Relaxed structures from a DFT study of atomic Cl adsorbed on Ge(100)-(2×1), with one SH and one H on each dimer, and every SH on the same side of the row

They can include metastable forms and reference structures, such as a clean host or a free molecule. Learned potentials proposed many of the starting structures, and made any amorphous part.

A slab (ClGe56H24S4, net moment 1 μB), relaxed in r2SCAN+rVV10 with the first 32 atoms held:
85
Lattice="11.3135 0 0 0 11.3135 0 0 0 29" pbc="T T F"
H 3.677 0.849 5.008
H 9.332 0.846 5.002
H 4.809 1.98 5.006
H 10.468 1.982 5.001
H 0.847 3.673 5.001
H 6.505 3.678 5.008
H 1.982 4.81 5.002
H 7.637 4.81 5.006
H 3.675 6.502 5
H 9.333 6.506 5.008
H 4.812 7.638 5.001
H 10.465 7.64 5.005
H 0.85 9.334 5.009
H 6.503 9.33 5.001
H 1.98 10.467 5.006
H 7.641 10.466 5
Ge 2.828 0 5.938
Ge 8.485 0 5.938
Ge 0 2.828 5.938
Ge 5.657 2.828 5.938
Ge 2.828 5.657 5.938
Ge 8.485 5.657 5.938
Ge 0 8.485 5.938
Ge 5.657 8.485 5.938
Ge 1.414 1.414 7.353
Ge 7.071 1.414 7.353
Ge 4.243 4.243 7.353
Ge 9.899 4.243 7.353
Ge 1.414 7.071 7.353
Ge 7.071 7.071 7.353
Ge 4.243 9.899 7.353
Ge 9.899 9.899 7.353
Ge 11.29 0.022 8.763
Ge 8.506 2.81 8.761
Ge 2.806 2.852 8.763
Ge 0.018 5.636 8.761
Ge 5.639 5.678 8.764
Ge 2.85 8.467 8.758
Ge 8.464 8.503 8.764
Ge 5.675 11.291 8.758
Ge 4.234 1.403 10.1
Ge 7.083 4.256 10.11
Ge 9.886 7.058 10.11
Ge 1.425 9.908 10.1
Ge 9.89 1.409 10.259
Ge 1.419 4.252 10.259
Ge 4.259 7.088 10.255
Ge 7.053 9.883 10.255
Ge 5.667 2.819 11.449
Ge 0.009 8.474 11.449
Ge 8.445 5.697 11.511
Ge 2.865 11.276 11.483
Ge 11.308 2.833 11.706
Ge 2.845 5.682 11.718
Ge 8.46 11.296 11.718
Ge 5.647 8.495 11.767
Ge 1.494 1.333 12.968
Ge 6.974 1.47 13.019
Ge 4.338 4.179 12.98
Ge 9.82 4.321 13.003
Ge 1.357 7.167 13.02
Ge 9.962 9.803 12.98
Ge 7.107 7.034 13.169
Ge 4.182 9.959 13.158
Ge 5.105 0.579 14.34
Ge 3.328 2.346 14.256
Ge 8.003 3.289 14.274
Ge 6.235 5.037 14.335
Ge 10.852 6.138 14.274
Ge 9.104 7.906 14.335
Ge 2.248 9.036 14.341
Ge 0.482 10.813 14.257
Cl 5.598 8.54 15.217
H 8.38 2.911 15.711
H 11.229 5.762 15.711
H 5.493 0.299 15.794
H 2.528 8.648 15.794
S 11.12 0.288 16.23
S 2.54 3.02 16.23
H 5.357 6.549 16.337
H 7.589 8.784 16.335
H 3.602 3.825 16.475
S 5.787 5.271 16.504
S 8.868 8.356 16.503
H 10.316 10.538 16.475

A slab (ClGe56H24S4, net moment 1 μB), relaxed in r2SCAN+rVV10 with the first 32 atoms held:
85
Lattice="11.3135 0 0 0 11.3135 0 0 0 29" pbc="T T F"
H 3.677 0.849 5.008
H 9.332 0.846 5.002
H 4.809 1.98 5.006
H 10.468 1.982 5.001
H 0.847 3.673 5.001
H 6.505 3.678 5.008
H 1.982 4.81 5.002
H 7.637 4.81 5.006
H 3.675 6.502 5
H 9.333 6.506 5.008
H 4.812 7.638 5.001
H 10.465 7.64 5.005
H 0.85 9.334 5.009
H 6.503 9.33 5.001
H 1.98 10.467 5.006
H 7.641 10.466 5
Ge 2.828 0 5.938
Ge 8.485 0 5.938
Ge 0 2.828 5.938
Ge 5.657 2.828 5.938
Ge 2.828 5.657 5.938
Ge 8.485 5.657 5.938
Ge 0 8.485 5.938
Ge 5.657 8.485 5.938
Ge 1.414 1.414 7.353
Ge 7.071 1.414 7.353
Ge 4.243 4.243 7.353
Ge 9.899 4.243 7.353
Ge 1.414 7.071 7.353
Ge 7.071 7.071 7.353
Ge 4.243 9.899 7.353
Ge 9.899 9.899 7.353
Ge 11.29 0.019 8.761
Ge 8.506 2.815 8.772
Ge 2.809 2.854 8.758
Ge 0.015 5.637 8.772
Ge 5.644 5.667 8.766
Ge 2.854 8.462 8.762
Ge 8.476 8.494 8.763
Ge 5.682 11.285 8.76
Ge 4.246 1.415 10.079
Ge 7.095 4.275 10.129
Ge 9.872 7.052 10.129
Ge 1.416 9.899 10.088
Ge 4.259 7.071 10.25
Ge 7.066 9.868 10.245
Ge 9.892 1.406 10.255
Ge 1.424 4.25 10.254
Ge 2.837 0.001 11.441
Ge 5.676 2.815 11.449
Ge 0.015 8.468 11.456
Ge 8.396 5.749 11.566
Ge 11.307 2.84 11.699
Ge 2.851 5.667 11.731
Ge 5.648 8.483 11.745
Ge 8.471 11.282 11.712
Ge 1.494 1.35 12.967
Ge 6.98 1.445 13.004
Ge 4.344 4.155 12.995
Ge 9.811 4.335 12.979
Ge 1.358 7.154 13.027
Ge 9.985 9.811 12.99
Ge 4.15 9.99 13.034
Ge 6.975 7.154 13.418
Ge 0.53 10.808 14.249
Ge 5.111 0.53 14.307
Ge 3.347 2.312 14.265
Ge 8.035 3.249 14.254
Ge 10.838 6.13 14.282
Ge 2.29 9.032 14.301
Ge 6.255 4.971 14.353
Ge 9.131 7.947 14.355
Cl 5.667 8.296 15.15
H 5.488 0.178 15.749
H 8.412 2.872 15.693
H 11.213 5.755 15.722
H 2.621 8.689 15.756
S 0.004 0.328 16.251
S 2.609 2.973 16.263
H 3.704 3.741 16.491
H 5.299 6.295 16.489
S 8.983 8.695 16.462
S 5.884 5.079 16.562
H 10.904 10.461 16.755
H 8.592 7.508 16.965

A slab (ClGe56H24S4, net moment 1 μB), relaxed in r2SCAN+rVV10 with the first 32 atoms held:
85
Lattice="11.3135 0 0 0 11.3135 0 0 0 29" pbc="T T F"
H 3.677 0.849 5.008
H 9.332 0.846 5.002
H 4.809 1.98 5.006
H 10.468 1.982 5.001
H 0.847 3.673 5.001
H 6.505 3.678 5.008
H 1.982 4.81 5.002
H 7.637 4.81 5.006
H 3.675 6.502 5
H 9.333 6.506 5.008
H 4.812 7.638 5.001
H 10.465 7.64 5.005
H 0.85 9.334 5.009
H 6.503 9.33 5.001
H 1.98 10.467 5.006
H 7.641 10.466 5
Ge 2.828 0 5.938
Ge 8.485 0 5.938
Ge 0 2.828 5.938
Ge 5.657 2.828 5.938
Ge 2.828 5.657 5.938
Ge 8.485 5.657 5.938
Ge 0 8.485 5.938
Ge 5.657 8.485 5.938
Ge 1.414 1.414 7.353
Ge 7.071 1.414 7.353
Ge 4.243 4.243 7.353
Ge 9.899 4.243 7.353
Ge 1.414 7.071 7.353
Ge 7.071 7.071 7.353
Ge 4.243 9.899 7.353
Ge 9.899 9.899 7.353
Ge 11.303 0.012 8.764
Ge 2.805 2.849 8.757
Ge 8.51 2.802 8.759
Ge 0.021 5.641 8.769
Ge 5.636 5.681 8.76
Ge 2.842 8.466 8.769
Ge 8.474 8.494 8.761
Ge 5.685 11.288 8.759
Ge 4.242 1.412 10.081
Ge 7.073 4.242 10.086
Ge 9.92 7.099 10.126
Ge 1.389 9.88 10.128
Ge 7.095 9.897 10.247
Ge 9.898 1.395 10.25
Ge 1.407 4.233 10.255
Ge 4.247 7.079 10.256
Ge 5.665 2.817 11.44
Ge 8.499 5.648 11.455
Ge 2.84 11.302 11.454
Ge 11.23 8.57 11.555
Ge 11.308 2.802 11.723
Ge 2.814 5.668 11.701
Ge 5.681 8.494 11.719
Ge 8.485 11.311 11.737
Ge 1.496 1.313 13.004
Ge 6.978 1.482 13.037
Ge 4.308 4.162 12.96
Ge 9.823 4.299 13.013
Ge 7.175 7.001 13.004
Ge 1.315 7.16 12.991
Ge 4.2 9.991 13.011
Ge 9.847 9.955 13.354
Ge 6.204 5.104 14.235
Ge 5.114 0.548 14.312
Ge 3.338 2.319 14.269
Ge 7.959 3.336 14.279
Ge 10.834 6.118 14.29
Ge 2.383 8.956 14.261
Ge 9.05 7.859 14.382
Ge 0.654 10.734 14.377
Cl 8.564 11.213 15.143
H 8.3 3.026 15.741
H 11.219 5.723 15.721
H 2.776 8.566 15.695
H 5.461 0.177 15.756
H 5.079 6.66 16.185
S 2.63 3.014 16.268
H 10.525 0.241 16.443
H 3.648 3.897 16.404
S 5.723 5.498 16.399
S 8.492 8.24 16.506
S 0.508 11.181 16.546
H 8.476 6.924 16.801

A slab (ClGe56H24S4, net moment 1 μB), relaxed in r2SCAN+rVV10 with the first 32 atoms held:
85
Lattice="11.3135 0 0 0 11.3135 0 0 0 29" pbc="T T F"
H 3.677 0.849 5.008
H 9.332 0.846 5.002
H 4.809 1.98 5.006
H 10.468 1.982 5.001
H 0.847 3.673 5.001
H 6.505 3.678 5.008
H 1.982 4.81 5.002
H 7.637 4.81 5.006
H 3.675 6.502 5
H 9.333 6.506 5.008
H 4.812 7.638 5.001
H 10.465 7.64 5.005
H 0.85 9.334 5.009
H 6.503 9.33 5.001
H 1.98 10.467 5.006
H 7.641 10.466 5
Ge 2.828 0 5.938
Ge 8.485 0 5.938
Ge 0 2.828 5.938
Ge 5.657 2.828 5.938
Ge 2.828 5.657 5.938
Ge 8.485 5.657 5.938
Ge 0 8.485 5.938
Ge 5.657 8.485 5.938
Ge 1.414 1.414 7.353
Ge 7.071 1.414 7.353
Ge 4.243 4.243 7.353
Ge 9.899 4.243 7.353
Ge 1.414 7.071 7.353
Ge 7.071 7.071 7.353
Ge 4.243 9.899 7.353
Ge 9.899 9.899 7.353
Ge 11.291 0.023 8.763
Ge 2.807 2.849 8.76
Ge 8.507 2.807 8.757
Ge 0.022 5.636 8.757
Ge 5.635 5.679 8.761
Ge 2.849 8.465 8.758
Ge 8.464 8.508 8.76
Ge 5.675 11.293 8.758
Ge 4.244 1.414 10.092
Ge 7.072 4.24 10.084
Ge 9.9 7.068 10.087
Ge 1.417 9.899 10.091
Ge 1.414 4.244 10.25
Ge 7.067 9.901 10.247
Ge 9.897 1.418 10.255
Ge 4.238 7.074 10.252
Ge 8.491 5.648 11.449
Ge 5.666 2.824 11.453
Ge 0.006 8.486 11.456
Ge 2.825 11.312 11.464
Ge 8.47 0.007 11.705
Ge 11.31 2.841 11.71
Ge 2.825 5.66 11.71
Ge 5.652 8.488 11.707
Ge 1.489 1.355 13.001
Ge 6.987 1.487 13.018
Ge 4.317 4.164 12.992
Ge 9.828 4.33 13.015
Ge 7.145 6.993 12.986
Ge 1.336 7.138 13.025
Ge 9.96 9.826 12.984
Ge 4.182 9.982 13.026
Ge 6.214 5.1 14.244
Ge 9.005 7.962 14.248
Ge 5.128 0.538 14.294
Ge 3.349 2.317 14.273
Ge 7.982 3.335 14.264
Ge 10.783 6.184 14.294
Ge 2.288 9.033 14.255
Ge 0.495 10.816 14.251
H 5.5 0.164 15.735
H 8.323 2.996 15.722
H 11.144 5.818 15.737
S 11.246 0.224 16.289
S 2.639 2.957 16.29
H 4.846 6.346 16.297
H 2.425 7.979 16.344
S 8.381 8.734 16.257
S 5.861 5.47 16.439
H 3.7 3.767 16.503
H 7.764 7.591 16.626
H 10.63 10.392 16.647
Cl 2.46 7.13 17.346

A slab (Ge56H24S4), relaxed in r2SCAN+rVV10 with the first 32 atoms held:
84
Lattice="11.3135 0 0 0 11.3135 0 0 0 29" pbc="T T F"
H 3.677 0.849 5.008
H 9.332 0.846 5.002
H 4.809 1.98 5.006
H 10.468 1.982 5.001
H 0.847 3.673 5.001
H 6.505 3.678 5.008
H 1.982 4.81 5.002
H 7.637 4.81 5.006
H 3.675 6.502 5
H 9.333 6.506 5.008
H 4.812 7.638 5.001
H 10.465 7.64 5.005
H 0.85 9.334 5.009
H 6.503 9.33 5.001
H 1.98 10.467 5.006
H 7.641 10.466 5
Ge 2.828 0 5.938
Ge 8.485 0 5.938
Ge 0 2.828 5.938
Ge 5.657 2.828 5.938
Ge 2.828 5.657 5.938
Ge 8.485 5.657 5.938
Ge 0 8.485 5.938
Ge 5.657 8.485 5.938
Ge 1.414 1.414 7.353
Ge 7.071 1.414 7.353
Ge 4.243 4.243 7.353
Ge 9.899 4.243 7.353
Ge 1.414 7.071 7.353
Ge 7.071 7.071 7.353
Ge 4.243 9.899 7.353
Ge 9.899 9.899 7.353
Ge 11.292 0.022 8.761
Ge 8.507 2.809 8.758
Ge 2.806 2.85 8.761
Ge 0.019 5.635 8.758
Ge 5.636 5.679 8.761
Ge 2.852 8.464 8.756
Ge 8.463 8.506 8.761
Ge 5.678 11.29 8.756
Ge 4.243 1.41 10.084
Ge 7.074 4.244 10.089
Ge 9.898 7.068 10.089
Ge 1.419 9.899 10.084
Ge 9.898 1.418 10.252
Ge 1.411 4.244 10.252
Ge 4.243 7.075 10.253
Ge 7.067 9.899 10.253
Ge 5.666 2.817 11.445
Ge 0.011 8.476 11.445
Ge 8.485 5.657 11.463
Ge 2.836 11.306 11.453
Ge 8.477 0.006 11.706
Ge 11.308 2.834 11.714
Ge 2.823 5.664 11.706
Ge 5.652 8.49 11.719
Ge 1.493 1.336 12.99
Ge 6.988 1.487 13.018
Ge 4.318 4.162 12.974
Ge 9.82 4.322 13.021
Ge 7.144 6.998 13.021
Ge 1.341 7.154 13.018
Ge 9.98 9.824 12.974
Ge 4.161 9.981 13.024
Ge 5.119 0.536 14.282
Ge 3.342 2.318 14.256
Ge 7.97 3.337 14.281
Ge 6.191 5.096 14.252
Ge 10.805 6.172 14.281
Ge 9.045 7.951 14.252
Ge 2.292 9.023 14.282
Ge 0.511 10.8 14.256
H 5.492 0.17 15.729
H 8.316 2.986 15.734
H 11.155 5.826 15.734
H 2.659 8.651 15.729
H 4.709 6.379 16.137
H 7.764 9.434 16.137
S 11.21 0.204 16.28
S 2.626 2.932 16.28
S 5.677 5.485 16.411
S 8.657 8.465 16.411
H 3.701 3.72 16.512
H 10.422 10.442 16.511
